Relaxed point defects in Cs2TeS2 (Cmc21)

Each is one defect in a periodic cell, named by the atoms that it adds and removes. Nearby atoms may have rearranged, and its site needn't be the most stable one. Unless it was free, the lattice is the bulk crystal's, which may come from another functional.

One Cs vacancy (Cs19S20Te10, charge -1), loosely relaxed in r2SCAN+rVV10:
49
Lattice="7.737 0 -8.1222 0 11.319 0 11.6055 5.6595 8.1222" pbc="T T T"
Te 7.763 8.924 -5.464
Te 11.618 3.164 -5.386
Cs 7.724 1.379 -5.196
Cs 11.513 6.801 -5.126
S 13.491 3.785 -3.988
S 5.927 9.544 -4.027
S 9.595 9.5 -3.997
S 9.837 3.777 -3.893
S 5.603 3.757 -3.837
Cs 7.735 6.391 -2.799
Cs 15.431 6.455 -2.662
Cs 3.901 0.76 -2.613
Cs 11.611 12.075 -2.605
Te 7.721 2.462 -1.394
Te 11.598 8.126 -1.404
Te 3.934 8.151 -1.405
Te 15.427 13.814 -1.385
Cs 7.746 10.143 -1.054
Cs 11.662 4.491 -0.989
Cs 3.695 4.505 -0.915
Cs 15.635 10.173 -0.94
S 1.859 1.723 0.024
S 17.455 7.366 0.014
S 5.768 7.48 0.029
S 9.754 7.472 0.012
S 2.085 7.635 0.048
S 5.893 1.874 0.077
S 13.45 7.581 0.056
S 13.625 13.125 0.084
S 9.572 13.181 0.051
S 17.288 13.304 0.056
Cs 7.719 4.873 1.403
Cs 3.874 10.541 1.429
Cs 11.588 10.54 1.427
Cs 15.444 16.212 1.438
Te 7.726 8.825 2.67
Te 11.611 14.455 2.704
Te 15.439 8.832 2.764
Cs 11.616 6.812 3.049
Cs 7.755 12.481 3.038
Cs 15.612 12.471 3.014
S 5.898 9.443 4.124
S 9.572 9.444 4.104
S 13.559 9.495 4.126
S 13.471 15.05 4.124
S 9.758 15.142 4.095
Cs 11.614 12.071 5.635
Te 11.593 8.155 6.833
Cs 11.616 15.819 7.032

One Te vacancy (Cs20S20Te9, charge -2), loosely relaxed in r2SCAN+rVV10:
49
Lattice="7.737 0 -8.1222 0 11.319 0 11.6055 5.6595 8.1222" pbc="T T T"
Cs 7.841 4.931 -6.719
Te 7.802 8.96 -5.393
Cs 11.638 6.72 -5.144
Cs 7.785 1.339 -5.038
S 13.469 3.692 -4.074
S 5.655 3.912 -4.127
S 9.766 3.942 -4.026
S 13.604 9.369 -3.985
S 5.933 9.611 -4.023
S 9.581 9.508 -3.847
Cs 15.482 6.31 -2.699
Cs 7.765 6.476 -2.645
Cs 11.496 12.268 -2.573
Cs 3.877 0.859 -2.521
Te 3.886 8.231 -1.453
Te 11.552 8.138 -1.429
Te 15.589 13.786 -1.402
Cs 11.567 4.471 -1.099
Cs 15.445 10.123 -1.061
Cs 3.957 4.529 -1.045
Cs 7.691 10.567 -0.849
S 1.749 1.95 0.012
S 13.41 7.449 -0.024
S 2.073 7.539 0.009
S 5.776 7.589 0.011
S 9.714 7.588 0.044
S 13.703 13.154 -0.037
S 17.412 7.479 0.074
S 17.393 13.206 0.107
S 5.596 1.908 0.51
S 9.965 13.244 0.582
Cs 7.75 4.558 1.238
Cs 11.661 10.418 1.48
Cs 3.79 10.493 1.493
Cs 15.36 16.179 1.476
Te 3.972 2.999 2.483
Te 11.558 14.27 2.457
Te 7.695 8.729 2.685
Te 15.377 8.855 2.683
Cs 11.615 6.645 3.012
Cs 15.441 12.559 3.032
Cs 7.738 12.38 3.083
S 9.825 15.012 4.022
S 9.556 9.301 4.135
S 13.578 9.4 4.207
S 13.55 15.153 4.271
Cs 11.636 12.148 5.466
Te 11.475 8.143 6.716
Cs 11.646 15.825 7.051

One Te vacancy (Cs20S20Te9, charge -4), loosely relaxed in r2SCAN+rVV10:
49
Lattice="7.737 0 -8.1222 0 11.319 0 11.6055 5.6595 8.1222" pbc="T T T"
Cs 7.784 4.952 -6.705
Te 7.416 8.948 -5.65
Cs 11.482 6.78 -5.142
Cs 7.727 1.33 -4.95
S 5.707 3.975 -4.076
S 9.779 3.93 -3.961
S 6.093 9.739 -3.735
S 10.038 9.339 -3.221
Cs 7.789 6.708 -2.712
Cs 3.907 0.841 -2.519
Cs 15.317 6.381 -2.54
Cs 11.532 12.385 -2.502
Te 15.398 13.697 -1.592
Te 3.849 8.28 -1.542
Te 11.543 8.416 -1.515
Cs 3.972 4.527 -1.085
Cs 15.258 10.034 -1.077
Cs 11.67 4.684 -1.033
Cs 7.756 10.572 -0.755
S 17.279 12.82 -0.381
S 2.048 7.495 -0.09
S 17.46 7.53 0.015
S 5.698 7.595 0.026
S 13.672 13.21 0.036
S 1.791 1.902 0.067
S 9.858 7.629 0.08
S 5.544 1.868 0.498
S 13.689 7.398 0.472
S 9.916 13.339 0.52
Cs 7.665 4.626 1.133
Cs 11.712 10.385 1.519
Cs 3.514 10.441 1.598
Cs 15.561 16.123 1.594
Te 11.436 14.267 2.389
Te 3.899 3.046 2.475
Te 7.786 8.709 2.616
Te 15.447 8.732 2.566
Cs 7.681 12.382 3.012
Cs 15.667 12.56 2.973
Cs 11.644 6.621 3.053
S 5.689 3.786 3.982
S 5.893 9.356 3.974
S 9.71 15.013 3.955
S 13.68 9.31 4.144
S 9.569 9.3 4.163
S 13.533 15.035 4.302
Cs 11.802 12.057 5.305
Te 11.575 8.132 6.714
Cs 11.488 15.732 6.974

One Te vacancy (Cs20S20Te9, charge -1, atomic moments summing to 0.6 μB), relaxed in r2SCAN+rVV10:
49
Lattice="7.737 0 -8.1222 0 11.319 0 11.6055 5.6595 8.1222" pbc="T T T"
Cs 7.801 4.936 -6.723
Te 7.791 8.95 -5.389
Cs 11.641 6.758 -5.161
Cs 7.754 1.308 -5.056
S 5.665 3.894 -4.111
S 9.797 3.922 -4.066
S 13.606 9.383 -3.988
S 5.93 9.592 -4.007
S 9.583 9.493 -3.857
Cs 15.485 6.333 -2.669
Cs 7.756 6.469 -2.647
Cs 3.85 0.847 -2.525
Cs 11.529 12.19 -2.524
Te 3.864 8.242 -1.459
Te 11.558 8.151 -1.421
Te 15.591 13.795 -1.386
Cs 3.931 4.549 -1.083
Cs 11.597 4.484 -1.115
Cs 15.447 10.136 -1.051
Cs 7.692 10.502 -0.866
S 1.765 1.977 0.023
S 2.062 7.549 0.009
S 13.411 7.461 -0.015
S 5.75 7.586 -0.007
S 9.718 7.573 0.039
S 13.701 13.186 -0.027
S 17.429 7.485 0.072
S 17.396 13.207 0.098
S 5.57 1.955 0.575
S 9.985 13.265 0.603
Cs 7.775 4.609 1.234
Cs 11.669 10.396 1.476
Cs 3.779 10.453 1.484
Cs 15.372 16.188 1.492
Te 3.958 2.957 2.505
Te 11.55 14.316 2.452
Te 7.694 8.748 2.678
Te 15.39 8.855 2.684
Cs 11.619 6.681 3.011
Cs 15.468 12.535 3.011
Cs 7.766 12.369 3.102
S 5.719 3.688 3.999
S 9.823 15.028 4.006
S 9.551 9.309 4.13
S 13.583 9.401 4.197
S 13.523 15.085 4.271
Cs 11.637 12.139 5.469
Te 11.492 8.147 6.72
Cs 11.634 15.835 7.064

One S vacancy (Cs20S19Te10, charge +1, atomic moments summing to 0.6 μB), relaxed in r2SCAN+rVV10:
49
Lattice="7.737 0 -8.1222 0 11.319 0 11.6055 5.6595 8.1222" pbc="T T T"
Cs 7.573 4.961 -6.668
Te 7.732 8.86 -5.454
Cs 11.591 6.799 -5.06
Cs 7.728 1.169 -4.979
S 9.757 3.803 -4.058
S 5.893 9.473 -4.009
S 9.575 9.452 -4.004
S 5.66 3.764 -3.914
S 13.461 3.778 -3.949
Cs 3.848 0.716 -2.645
Cs 7.754 6.445 -2.635
Cs 11.6 12.071 -2.584
Cs 15.602 6.437 -2.547
Te 11.63 8.14 -1.368
Te 3.843 8.151 -1.363
Te 15.434 13.784 -1.396
Te 7.614 2.483 -1.342
Cs 3.785 4.492 -0.987
Cs 11.57 4.482 -1.022
Cs 7.745 10.135 -1.032
Cs 15.585 10.145 -0.991
S 5.788 1.816 0.105
S 5.694 7.51 0.055
S 9.785 7.531 0.063
S 13.488 7.54 0.052
S 17.783 7.532 0.108
S 2.008 7.56 0.09
S 9.488 13.192 0.053
S 13.62 13.168 0.07
S 17.29 13.233 0.055
Cs 7.723 4.891 1.441
Cs 11.608 10.572 1.401
Cs 15.467 16.201 1.418
Cs 3.984 10.429 1.515
Te 3.919 3.152 2.72
Te 7.788 8.782 2.717
Te 15.453 8.842 2.719
Te 11.587 14.485 2.671
Cs 11.656 6.799 2.961
Cs 7.738 12.473 3.04
Cs 15.456 12.496 3.04
S 9.643 9.432 4.101
S 13.601 9.502 4.115
S 9.747 15.115 4.1
S 13.429 15.105 4.108
S 5.972 9.396 4.163
Cs 11.602 12.156 5.5
Te 11.635 8.264 6.558
Cs 11.558 15.829 7.03

One interstitial Cs atom (Cs21S20Te10, charge +1), loosely relaxed in r2SCAN+rVV10:
51
Lattice="7.737 0 -8.1222 0 11.319 0 11.6055 5.6595 8.1222" pbc="T T T"
Cs 7.927 4.899 -6.595
Te 7.486 8.642 -5.343
Cs 7.44 1.171 -5.179
S 5.653 3.866 -4.085
S 9.883 3.344 -4.042
S 13.537 3.683 -4.043
S 9.504 8.495 -4.018
S 5.89 9.657 -3.848
Cs 3.908 1.041 -2.609
Cs 15.47 6.448 -2.647
Cs 11.848 12.041 -2.606
Cs 7.574 6.157 -2.474
Te 7.87 2.453 -1.521
Te 11.744 8.01 -1.417
Cs 8.418 9.944 -1.391
Te 3.965 8.396 -1.302
Te 15.492 13.873 -1.292
Cs 3.536 4.77 -1.188
Cs 11.546 4.354 -1.081
Cs 15.52 10.237 -1.062
S 5.986 2.99 -0.135
S 9.944 7.31 0.013
S 17.451 7.582 0.004
S 5.896 7.833 0.042
S 1.804 1.942 0.055
S 2.121 7.626 0.089
S 13.573 7.591 0.077
S 9.487 12.957 0.075
S 13.669 13.194 0.131
S 17.338 13.278 0.142
Cs 5.935 11.225 0.676
Cs 11.638 10.524 1.414
Cs 15.435 4.941 1.485
Cs 8.011 4.983 1.52
Cs 2.757 10.477 1.8
Te 4.013 3.028 2.586
Te 15.429 8.916 2.58
Te 7.893 8.823 2.656
Te 11.704 14.525 2.762
Cs 4.265 6.662 2.876
Cs 11.7 6.834 3.041
Cs 15.541 12.559 3.111
Cs 8.114 12.538 3.296
S 5.945 9.623 3.854
S 13.594 9.508 4.035
S 9.656 9.433 4.183
S 9.89 15.21 4.21
S 13.526 15.174 4.187
Cs 11.649 12.163 5.581
Te 11.569 8.213 6.723
Cs 11.611 15.878 7.105

One interstitial Te atom (Cs20S20Te11, charge +2), loosely relaxed in r2SCAN+rVV10:
51
Lattice="7.737 0 -8.1222 0 11.319 0 11.6055 5.6595 8.1222" pbc="T T T"
Cs 7.743 4.957 -6.629
Te 7.77 8.84 -5.417
Te 11.087 3.156 -5.197
Cs 7.723 1.145 -5.133
Cs 11.679 6.8 -5.101
S 5.756 3.78 -4.053
S 13.131 3.664 -3.972
S 9.634 9.411 -4.018
S 5.951 9.513 -3.996
S 9.438 4.032 -3.554
Cs 3.371 0.648 -2.758
Cs 15.437 6.369 -2.611
Cs 7.595 6.656 -2.505
Cs 11.692 12.044 -2.543
Te 7.847 2.712 -1.697
Te 11.764 8.188 -1.395
Te 3.923 8.192 -1.327
Te 15.422 13.845 -1.279
Cs 3.989 4.521 -1.058
Cs 7.972 10.236 -1.072
Cs 15.577 10.197 -1.01
Cs 11.715 4.547 -0.924
S 5.78 12.794 -0.767
S 9.921 7.611 0.02
S 17.341 13.247 0.04
S 9.445 13.377 -0.028
S 1.844 2.013 0.094
S 2.103 7.477 0.071
S 17.499 7.502 0.056
S 13.568 7.61 0.077
S 5.759 7.749 0.156
S 13.639 13.153 0.176
Te 5.791 2.365 1.478
Cs 8.088 5.166 1.454
Cs 3.857 10.543 1.479
Cs 11.616 10.544 1.465
Cs 15.464 16.18 1.52
Te 7.797 8.827 2.708
Te 15.512 8.794 2.698
Te 11.526 14.441 2.705
Cs 11.726 6.76 2.984
Cs 15.609 12.45 3.036
Cs 8.334 12.331 3.423
S 5.991 9.433 4.15
S 13.675 9.451 4.093
S 13.42 14.856 4.107
S 9.665 9.191 4.184
S 9.809 15.247 4.184
Cs 11.755 12.059 5.556
Te 11.589 8.181 6.795
Cs 11.672 15.811 7.123

One interstitial Te atom (Cs20S20Te11, charge -2), relaxed in r2SCAN+rVV10:
51
Lattice="7.737 0 -8.1222 0 11.319 0 11.6055 5.6595 8.1222" pbc="T T T"
Cs 7.776 4.73 -6.607
Te 7.738 8.679 -5.552
Cs 7.75 1.075 -5.159
Te 10.777 3.204 -5.091
Cs 11.623 6.74 -5.02
S 5.621 3.685 -4.074
S 5.952 9.511 -4.107
S 9.621 9.382 -3.921
S 14.039 3.514 -3.335
S 9.158 4.185 -3.276
Cs 3.687 0.688 -2.906
Cs 15.537 6.549 -2.654
Cs 11.859 12.09 -2.671
Cs 7.44 6.784 -2.483
Te 7.796 2.707 -1.678
Te 11.641 8.231 -1.482
Te 15.542 14.058 -1.496
Te 3.938 8.103 -1.282
Cs 7.903 10.278 -1.091
Cs 3.875 4.374 -0.96
Cs 11.731 4.529 -1.04
Cs 15.646 10.315 -1.016
S 5.642 12.677 -0.426
S 1.758 1.719 -0.212
S 9.853 7.626 0.025
S 13.511 7.674 -0.015
S 9.493 13.347 -0.043
S 2.079 7.384 0.058
S 17.436 7.519 0.073
S 13.841 13.221 0.059
S 5.733 7.71 0.295
S 17.642 13.18 0.461
Cs 11.64 10.624 1.327
Cs 8.024 5.057 1.396
Cs 15.503 16.166 1.432
Cs 3.692 10.51 1.52
Te 5.542 2.403 1.79
Te 7.781 8.884 2.623
Te 15.369 8.861 2.593
Te 11.722 14.486 2.641
Cs 11.739 6.829 2.911
Cs 15.626 12.436 3.062
Cs 8.363 12.411 3.288
S 9.937 15.29 4.038
S 9.679 9.331 4.074
S 6.002 9.465 4.136
S 13.564 9.53 4.066
S 13.529 14.925 4.166
Cs 11.585 12.118 5.624
Te 11.468 8.069 6.625
Cs 11.604 15.753 7.105

One interstitial Te atom (Cs20S20Te11, charge +1, atomic moments summing to 0.6 μB), loosely relaxed in r2SCAN+rVV10:
51
Lattice="7.737 0 -8.1222 0 11.319 0 11.6055 5.6595 8.1222" pbc="T T T"
Cs 7.755 4.942 -6.637
Te 7.755 8.855 -5.422
Te 11.096 3.176 -5.187
Cs 7.722 1.162 -5.136
Cs 11.677 6.808 -5.083
S 5.755 3.804 -4.051
S 13.153 3.651 -3.952
S 9.619 9.415 -4.006
S 5.936 9.546 -3.991
S 9.479 4.108 -3.522
Cs 3.405 0.663 -2.799
Cs 15.418 6.375 -2.646
Cs 7.56 6.663 -2.515
Cs 11.683 12.047 -2.535
Te 7.908 2.658 -1.718
Te 11.749 8.177 -1.402
Te 3.909 8.159 -1.327
Te 15.411 13.841 -1.282
Cs 3.988 4.505 -1.051
Cs 7.968 10.219 -1.053
Cs 15.572 10.185 -1.01
Cs 11.734 4.54 -0.895
S 5.793 12.785 -0.765
S 17.497 7.466 0.032
S 9.913 7.602 0.038
S 17.336 13.243 0.037
S 9.47 13.352 0.016
S 1.852 1.964 0.08
S 2.085 7.454 0.082
S 13.555 7.585 0.078
S 5.744 7.711 0.172
S 13.637 13.139 0.186
Cs 8.069 5.134 1.434
Te 5.808 2.361 1.475
Cs 3.843 10.523 1.477
Cs 11.585 10.553 1.458
Cs 15.449 16.189 1.513
Te 15.513 8.832 2.674
Te 7.804 8.852 2.695
Te 11.513 14.463 2.698
Cs 11.724 6.772 2.998
Cs 15.606 12.471 3.047
Cs 8.354 12.344 3.436
S 5.996 9.467 4.146
S 13.67 9.479 4.087
S 13.408 14.871 4.112
S 9.674 9.217 4.187
S 9.804 15.274 4.195
Cs 11.755 12.072 5.539
Te 11.6 8.144 6.766
Cs 11.702 15.797 7.115

One interstitial Te atom (Cs20S20Te11, charge -1, atomic moments summing to 0.6 μB), loosely relaxed in r2SCAN+rVV10:
51
Lattice="7.737 0 -8.1222 0 11.319 0 11.6055 5.6595 8.1222" pbc="T T T"
Cs 7.52 4.95 -6.677
Te 7.795 8.769 -5.477
Te 10.387 3.152 -5.374
Cs 7.539 1.07 -5.091
Cs 11.757 6.571 -4.985
S 5.948 9.452 -4.055
S 5.656 3.765 -4.017
S 9.621 9.339 -3.994
S 13.75 3.767 -3.63
S 9.406 4.122 -3.345
Cs 3.803 0.688 -2.845
Cs 11.734 12.271 -2.753
Cs 7.48 6.611 -2.512
Te 7.735 2.589 -1.528
Te 11.728 8.217 -1.46
Te 15.473 13.933 -1.482
Te 3.909 8.1 -1.28
Cs 7.89 10.227 -1.088
Cs 15.568 10.258 -1.077
Cs 3.906 4.357 -0.938
Cs 11.774 4.572 -0.939
S 5.793 12.778 -0.319
S 1.85 1.619 -0.185
S 9.909 7.635 0.018
S 13.544 7.652 0.041
S 13.713 13.19 0.03
S 9.514 13.31 0.019
S 2.079 7.382 0.113
S 17.521 7.55 0.071
S 17.352 13.197 0.055
S 5.739 7.654 0.23
Cs 8.127 5.109 1.447
Cs 11.622 10.602 1.369
Cs 15.477 16.174 1.402
Cs 3.829 10.553 1.519
Te 5.552 2.647 2.111
Te 7.787 8.867 2.639
Te 15.452 8.885 2.604
Te 11.696 14.494 2.675
Cs 11.759 6.822 2.989
Cs 15.588 12.469 3.006
Cs 8.359 12.38 3.263
S 9.68 9.31 4.104
S 5.997 9.477 4.126
S 13.629 9.514 4.06
S 13.549 14.963 4.139
S 9.936 15.24 4.131
Cs 7.869 6.489 5.498
Cs 11.712 12.068 5.543
Te 11.586 8.07 6.661
Cs 11.679 15.735 7.102

One interstitial S atom (Cs20S21Te10, charge +2), relaxed in r2SCAN+rVV10:
51
Lattice="7.737 0 -8.1222 0 11.319 0 11.6055 5.6595 8.1222" pbc="T T T"
Cs 7.749 5.026 -6.563
Te 7.711 8.878 -5.452
Cs 11.739 6.744 -5.136
Cs 7.824 1.15 -5.046
S 10.121 3.669 -4.204
S 5.756 3.777 -3.963
S 9.6 9.352 -4.024
S 5.914 9.518 -3.969
S 13.703 9.44 -3.93
Cs 7.776 6.49 -2.756
Cs 11.628 12.041 -2.721
Cs 3.891 0.779 -2.641
Cs 15.583 6.856 -2.154
Te 7.795 2.422 -1.534
Te 3.689 8.246 -1.434
Te 11.627 8.171 -1.372
Cs 3.875 4.633 -1.221
Cs 11.59 4.563 -1.122
Te 15.206 13.948 -1.091
Cs 7.82 10.131 -1.03
Cs 15.454 10.323 -0.902
S 5.945 1.885 -0.088
S 5.599 7.666 -0.104
S 9.623 13.166 -0.059
S 9.776 7.456 0
S 1.951 7.546 0.082
S 2.113 1.877 0.242
S 13.375 7.67 0.228
S 17.767 7.781 0.219
S 17.15 13.359 0.158
S 13.382 13.18 0.346
Cs 7.491 5.074 0.801
Cs 3.959 10.427 1.484
Cs 11.482 10.416 1.505
Cs 15.394 5.046 1.669
Te 3.799 3.006 2.11
Te 11.608 14.313 2.296
Te 15.518 8.878 2.698
Te 7.814 8.729 2.824
Cs 7.757 12.328 2.806
Cs 11.476 6.721 3.081
Cs 15.453 12.51 3.139
S 7.764 4.445 3.892
S 5.904 3.583 4.132
S 13.637 9.387 4.115
S 13.071 14.993 4.07
S 9.615 9.426 4.273
S 9.573 14.854 4.289
Cs 11.588 12.073 5.508
Te 11.865 8.277 6.892
Cs 11.588 15.896 7.201

One interstitial S atom (Cs20S21Te10, charge -2), loosely relaxed in r2SCAN+rVV10:
51
Lattice="7.737 0 -8.1222 0 11.319 0 11.6055 5.6595 8.1222" pbc="T T T"
Cs 7.809 4.755 -6.598
Te 7.741 8.616 -5.586
Te 10.933 3.107 -5.278
Cs 7.83 1.009 -5.149
Cs 11.57 6.808 -5.01
S 5.647 3.666 -4.062
S 6 9.45 -4.076
S 9.67 9.442 -3.887
S 9.414 4.036 -3.4
S 13.974 3.535 -3.31
Cs 3.825 0.651 -2.85
Cs 15.509 6.565 -2.586
Cs 11.72 12.108 -2.595
Cs 7.566 6.646 -2.538
Te 7.905 2.688 -1.696
Te 11.594 8.239 -1.479
Te 15.483 14.072 -1.539
Te 3.962 8.135 -1.278
Cs 7.88 10.214 -1.116
Cs 15.6 10.334 -0.973
Cs 3.861 4.339 -0.91
Cs 11.743 4.617 -0.934
S 1.744 1.646 -0.293
S 5.818 12.814 -0.328
S 2.076 7.426 0.033
S 9.822 7.587 0.041
S 13.465 7.692 0.032
S 9.54 13.342 -0.006
S 17.47 7.543 0.072
S 13.842 13.258 0.093
S 5.769 7.639 0.248
S 17.707 13.206 0.577
Cs 7.839 4.957 1.449
Cs 11.636 10.612 1.362
S 5.456 2.504 1.466
Cs 3.789 10.63 1.544
Cs 15.545 16.155 1.464
Te 15.385 8.848 2.597
Te 7.767 8.858 2.631
Te 11.709 14.488 2.665
Cs 11.676 6.847 2.94
Cs 7.956 12.463 3.103
Cs 15.599 12.468 3.093
S 9.866 15.202 4.044
S 5.977 9.487 4.117
S 9.634 9.45 4.068
S 13.574 9.501 4.072
S 13.506 15.007 4.179
Cs 11.505 12.137 5.639
Te 11.463 8.086 6.579
Cs 11.55 15.747 7.14

One interstitial S atom (Cs20S21Te10, charge -4), loosely relaxed in r2SCAN+rVV10:
51
Lattice="7.737 0 -8.1222 0 11.319 0 11.6055 5.6595 8.1222" pbc="T T T"
Cs 8.023 4.711 -6.481
Te 7.771 8.736 -5.541
Te 11.676 3.337 -5.264
Cs 11.875 6.844 -5.121
Cs 7.835 1.137 -5.036
S 5.681 3.754 -4.087
S 9.608 9.35 -4.088
S 5.918 9.446 -4.123
S 13.245 3.84 -3.428
S 9.366 3.842 -3.332
Cs 3.615 0.635 -2.796
Cs 11.427 12.217 -2.538
Cs 7.328 6.495 -2.337
Te 7.618 2.491 -1.509
Te 3.599 8.035 -1.513
Te 11.859 8.28 -1.476
Te 15.29 13.841 -1.43
Cs 3.643 4.25 -1.249
Cs 7.893 10.237 -1.249
Cs 15.568 10.234 -1.015
Cs 11.454 4.636 -0.853
S 5.733 12.512 -0.43
S 9.941 7.786 -0.115
S 17.558 7.523 0.038
S 17.216 13.285 0.009
S 1.845 1.664 0.136
S 13.572 7.573 0.074
S 9.393 13.224 0.104
S 13.53 13.178 0.111
S 2.038 7.308 0.244
S 6.391 8.059 0.741
S 5.566 4.126 1.303
Cs 3.875 10.413 1.318
Cs 15.543 16.225 1.334
Cs 8.396 5.196 1.357
Cs 11.284 10.62 1.545
Te 15.504 8.835 2.514
Te 7.795 8.864 2.543
Te 11.313 14.475 2.565
Cs 7.226 12.746 2.764
Cs 11.506 6.903 3.008
Cs 15.414 12.488 2.978
S 13.579 9.451 3.841
S 13.259 15.217 3.761
S 6.091 9.599 4.139
S 9.663 15.061 4.236
S 9.993 9.418 4.689
Cs 7.808 6.568 5.428
Cs 11.74 12.179 5.574
Te 11.615 8.225 6.658
Cs 11.818 15.771 7.072

One interstitial S atom (Cs20S21Te10, charge +1, atomic moments summing to 0.6 μB), loosely relaxed in r2SCAN+rVV10:
51
Lattice="7.737 0 -8.1222 0 11.319 0 11.6055 5.6595 8.1222" pbc="T T T"
Cs 7.783 4.862 -6.642
Te 7.723 8.854 -5.457
Cs 7.815 1.156 -5.108
Cs 11.696 6.8 -5.105
S 5.704 3.738 -3.995
S 9.929 3.804 -4.014
S 9.584 9.382 -4.008
S 5.905 9.487 -3.998
S 13.575 9.594 -4.024
Cs 3.856 0.742 -2.673
Cs 7.677 6.442 -2.71
Cs 11.562 12.098 -2.663
Cs 15.112 6.969 -2.233
Te 7.763 2.429 -1.496
Te 3.721 8.186 -1.428
Te 11.486 8.218 -1.287
Te 15.415 13.926 -1.178
Cs 3.842 4.516 -1.118
Cs 11.672 4.562 -1.128
Cs 7.792 10.139 -1.033
Cs 15.449 10.338 -0.917
S 5.903 1.841 -0.077
S 1.834 1.867 -0.003
S 9.658 7.388 0.032
S 5.61 7.674 -0.039
S 9.594 13.23 0.009
S 1.969 7.511 0.089
S 17.518 7.623 0.138
S 17.303 13.207 0.121
S 13.534 13.216 0.216
S 13.234 7.77 0.334
Cs 7.389 4.977 0.997
Cs 3.807 10.531 1.398
Cs 15.477 5.034 1.552
Cs 11.432 10.48 1.554
Te 11.816 14.315 2.326
Te 3.739 3.088 2.421
Te 7.668 8.805 2.735
Te 15.455 8.846 2.676
Cs 7.666 12.414 2.884
Cs 11.416 6.669 3.096
Cs 15.542 12.45 3.065
S 13.376 14.983 4.015
S 6.574 4.029 4.109
S 8.551 4.669 4.076
S 13.6 9.354 4.128
S 9.485 9.388 4.219
S 10.001 14.568 4.276
Cs 11.72 11.944 5.53
Te 11.564 8.177 6.739
Cs 11.591 15.832 7.145

One interstitial S atom (Cs20S21Te10, charge -1, atomic moments summing to 0.6 μB), loosely relaxed in r2SCAN+rVV10:
51
Lattice="7.737 0 -8.1222 0 11.319 0 11.6055 5.6595 8.1222" pbc="T T T"
Cs 7.764 4.859 -6.623
Te 7.695 8.753 -5.567
Te 11.04 3.095 -5.309
Cs 7.79 1.072 -5.173
Cs 11.684 6.736 -5.016
S 5.937 9.497 -4.053
S 5.695 3.714 -4.033
S 9.597 9.349 -4.033
S 9.517 3.972 -3.522
S 13.76 3.572 -3.389
Cs 3.705 0.697 -2.844
Cs 15.494 6.532 -2.589
Cs 7.589 6.592 -2.587
Cs 11.675 12.081 -2.571
Te 7.881 2.617 -1.695
Te 15.35 14.007 -1.536
Te 11.649 8.217 -1.382
Te 3.942 8.125 -1.298
Cs 7.903 10.172 -1.113
Cs 15.604 10.318 -0.987
Cs 3.954 4.416 -0.94
Cs 11.682 4.566 -0.891
S 5.835 12.827 -0.431
S 1.826 1.797 -0.09
S 9.485 13.302 0.004
S 2.098 7.43 0.083
S 17.506 7.543 0.062
S 9.829 7.554 0.065
S 13.509 7.688 0.082
S 13.698 13.222 0.078
S 5.781 7.633 0.192
S 17.469 13.262 0.31
S 5.626 2.447 1.389
Cs 11.614 10.601 1.413
Cs 15.52 16.153 1.415
Cs 7.87 4.968 1.477
Cs 3.881 10.594 1.513
Te 15.44 8.861 2.635
Te 7.788 8.863 2.68
Te 11.623 14.489 2.711
Cs 11.7 6.837 2.99
Cs 15.571 12.467 3.048
Cs 8.014 12.44 3.197
S 9.663 9.393 4.127
S 5.975 9.481 4.144
S 13.629 9.51 4.101
S 13.479 15.003 4.148
S 9.827 15.231 4.135
Cs 11.565 12.142 5.626
Te 11.564 8.144 6.682
Cs 11.632 15.791 7.133

One interstitial S atom (Cs20S21Te10, charge -3, atomic moments summing to 0.6 μB), loosely relaxed in r2SCAN+rVV10:
51
Lattice="7.737 0 -8.1222 0 11.319 0 11.6055 5.6595 8.1222" pbc="T T T"
Cs 7.961 4.879 -6.625
Te 7.769 8.878 -5.484
Te 11.547 3.146 -5.323
Cs 7.838 1.257 -5.167
Cs 11.64 6.832 -4.951
S 5.799 3.991 -4.114
S 5.912 9.61 -4.091
S 9.597 9.496 -4.024
S 13.336 3.816 -3.763
S 9.502 4.243 -3.474
Cs 3.308 0.638 -2.884
Cs 15.46 6.576 -2.562
Cs 11.6 12.135 -2.585
Cs 7.362 6.734 -2.393
Te 7.935 2.732 -1.876
Te 3.618 8.184 -1.564
Te 15.344 13.878 -1.373
Te 11.706 8.23 -1.337
Cs 7.873 10.229 -1.074
S 5.803 1.43 -1.029
Cs 3.964 4.43 -0.99
Cs 15.541 10.259 -0.969
Cs 11.627 4.612 -0.902
S 9.423 13.306 -0.059
S 9.818 7.584 0.01
S 17.545 7.589 0.037
S 17.274 13.36 0.028
S 1.881 1.84 0.05
S 13.558 13.191 0.124
S 2.103 7.455 0.234
S 13.488 7.642 0.19
S 6.219 7.86 0.806
S 5.53 2.166 1.065
Cs 3.953 10.478 1.344
Cs 15.492 4.971 1.4
Cs 7.689 4.807 1.503
Cs 11.427 10.584 1.588
Te 7.723 8.667 2.561
Te 15.564 8.925 2.638
Te 11.166 14.556 2.559
Cs 15.473 12.552 3.009
Cs 11.409 6.899 3.057
Cs 7.881 12.348 3.216
S 13.17 15.073 3.764
S 13.675 9.491 4.036
S 6.046 9.445 4.168
S 9.599 15.217 4.278
S 9.903 9.534 4.623
Cs 11.809 12.271 5.564
Te 11.579 8.32 6.636
Cs 11.799 15.854 7.078
